Relaxed crystal structures

Sr2RhTaO6 (I4/m), relaxed in r2SCAN:
{"group": "I4/m", "cell": {"a": 5.593, "c": 8.001}, "sites": [["Sr", "4d", 0, 0.5, 0.25], ["Rh", "2a", 0, 0, 0], ["Ta", "2b", 0, 0, 0.5], ["O", "4e", 0, 0, 0.2534], ["O", "8h", 0.2911, 0.216, 0]]}

Hg2RhTaO6 (R-3), relaxed in r2SCAN:
{"group": "R-3", "cell": {"a": 5.496, "c": 13.667}, "sites": [["Hg", "6c", 0, 0, 0.2525], ["Rh", "3a", 0, 0, 0], ["Ta", "3b", 0, 0, 0.5], ["O", "18f", 0.5899, -0.0043, 0.2495]]}

Hg2CoTaO6 (R-3), relaxed in r2SCAN:
{"group": "R-3", "cell": {"a": 5.37, "c": 13.446}, "sites": [["Hg", "6c", 0, 0, 0.2523], ["Co", "3a", 0, 0, 0], ["Ta", "3b", 0, 0, 0.5], ["O", "18f", 0.584, 0.0075, 0.2515]]}

RhSbO4 (Cmmm), no spin, relaxed in r2SCAN:
{"group": "Cmmm", "cell": {"a": 6.434, "b": 6.559, "c": 3.166}, "sites": [["Rh", "2a", 0, 0, 0], ["Sb", "2c", 0.5, 0, 0.5], ["O", "4h", 0.1959, 0, 0.5], ["O", "4i", 0, 0.3087, 0]]}

RhTaO4 (Imma), relaxed in r2SCAN:
{"group": "Imma", "cell": {"a": 6.234, "b": 6.5, "c": 6.493}, "sites": [["Rh", "4c", 0.25, 0.25, 0.25], ["Ta", "4e", 0, 0.25, 0.7091], ["O", "8h", 0, 0.0534, 0.281], ["O", "8i", 0.2242, 0.25, 0.9385]]}

IrTaO4 (Imma), relaxed in r2SCAN:
{"group": "Imma", "cell": {"a": 6.299, "b": 6.511, "c": 6.493}, "sites": [["Ir", "4c", 0.25, 0.25, 0.25], ["Ta", "4e", 0, 0.25, 0.71], ["O", "8h", 0, 0.0536, 0.2804], ["O", "8i", 0.2241, 0.25, 0.9376]]}

Rh2TaSbO8 (Imm2), relaxed in r2SCAN:
{"group": "Imm2", "cell": {"a": 6.306, "b": 6.454, "c": 6.521}, "sites": [["Rh", "4c", 0.2529, 0, 0.25], ["Ta", "2a", 0, 0, 0.7189], ["Sb", "2b", 0, 0.5, 0.2736], ["O", "4d", 0, 0.1953, 0.2813], ["O", "4d", 0, 0.3043, 0.7261], ["O", "4c", 0.2302, 0, 0.9422], ["O", "4c", 0.2675, 0, 0.5624]]}

Rh2TaSbO8 (Imm2), relaxed in r2SCAN:
{"group": "Imm2", "cell": {"a": 6.62, "b": 6.605, "c": 6.15}, "sites": [["Rh", "2a", 0, 0, 0], ["Rh", "2b", 0, 0.5, 0.2556], ["Ta", "2a", 0, 0, 0.517], ["Sb", "2b", 0, 0.5, 0.7581], ["O", "4d", 0, 0.3067, 0.0009], ["O", "4d", 0, 0.3054, 0.5128], ["O", "4c", 0.1996, 0, 0.7431], ["O", "4c", 0.1943, 0, 0.2614]]}

Rh2TaSbO8 (Cmm2), relaxed in r2SCAN:
{"group": "Cmm2", "cell": {"a": 6.62, "b": 6.585, "c": 6.16}, "sites": [["Rh", "2a", 0, 0, 0], ["Rh", "2b", 0, 0.5, 0.2479], ["Ta", "2a", 0, 0, 0.4818], ["Sb", "2b", 0, 0.5, 0.7552], ["O", "4e", 0, 0.3065, -0.0036], ["O", "4e", 0, 0.3052, 0.5072], ["O", "4d", 0.1995, 0, 0.2587], ["O", "4d", 0.1956, 0, 0.7391]]}

Hg2RhTaO6 (R3), relaxed in r2SCAN:
{"group": "R3", "cell": {"a": 5.378, "c": 15.745}, "sites": [["Hg", "3a", 0, 0, 0.364], ["Hg", "3a", 0, 0, 0.6263], ["Rh", "3a", 0, 0, 0.1524], ["Ta", "3a", 0, 0, 0.8341], ["O", "9b", 0.3287, 0.0428, 0.2289], ["O", "9b", 0.6836, 0.9579, 0.753]]}

Hg2RhTaO6 (C2), relaxed in r2SCAN:
{"group": "C2", "cell": {"a": 5.177, "b": 9.437, "c": 5.739, "beta": 90.44}, "sites": [["Rh", "2a", 0, 0.333, 0], ["Ta", "2a", 0, 0.6314, 0], ["Hg", "2b", 0, 0.8521, 0.5], ["Hg", "2b", 0, 0.1554, 0.5], ["O", "4c", 0.367, -0.0052, 0.2062], ["O", "4c", 0.3235, 0.301, 0.1896], ["O", "4c", 0.3203, 0.678, 0.1853]]}

Hg2RhTaO6 (C2/m), relaxed in r2SCAN:
{"group": "C2/m", "cell": {"a": 9.477, "b": 5.585, "c": 5.489, "beta": 125.08}, "sites": [["Hg", "4i", 0.2471, 0, 0.739], ["Rh", "2a", 0, 0, 0], ["Ta", "2d", 0, 0.5, 0.5], ["O", "4i", 0.2528, 0, 0.1432], ["O", "8j", 0.0572, 0.2512, 0.3105]]}

Hg2RhTaO6 (R32), relaxed in r2SCAN:
{"group": "R32", "cell": {"a": 5.495, "c": 27.58}, "sites": [["Hg", "3a", 0, 0, 0], ["Hg", "3b", 0, 0, 0.5], ["Hg", "6c", 0, 0, 0.2627], ["Rh", "6c", 0, 0, 0.3756], ["Ta", "6c", 0, 0, 0.1229], ["O", "9d", 0.3972, 0, 0], ["O", "9e", 0.4123, 0, 0.5], ["O", "18f", 0.5889, 0.0021, 0.2482]]}
